Relaxed surfaces of ZrNb2C3 (P-3m1)

Miller indices refer to the conventional cell with roughly a = 3.2 Å, c = 7.9 Å. A slab's termination, or an adsorbate's site, needn't be the most stable one. Unless it was free, the lattice is the bulk crystal's, which may come from another functional.

A (01-12) slab (15 C, 10 Nb and 5 Zr atoms), relaxed in r2SCAN:
30
Lattice="3.2228 0 0 0 9.6488 0 0 0 24.1889" pbc="T T F"
C 1.611 1.689 7.511
C 1.611 4.824 7.532
C 1.611 7.97 7.536
Zr 0 9.631 7.558
Nb 0 3.258 7.688
Nb 0 6.394 7.726
C 0 3.263 9.748
Nb 1.611 4.897 9.833
C 0 6.436 9.805
Nb 1.611 7.994 9.829
C 0 9.578 9.802
Zr 1.611 1.558 9.866
Nb 0 6.489 12.003
C 1.611 1.565 12.122
Zr 0 3.229 12.094
C 1.611 4.894 12.067
C 1.611 8.054 12.094
Nb 0 9.618 12.186
Zr 1.611 4.901 14.323
C 0 0.022 14.384
Nb 1.611 1.561 14.355
C 0 3.195 14.441
C 0 6.529 14.387
Nb 1.611 8.113 14.36
Nb 0 0.065 16.463
Nb 0 3.201 16.501
Zr 0 6.476 16.631
C 1.611 1.635 16.657
C 1.611 4.769 16.678
C 1.611 8.138 16.652
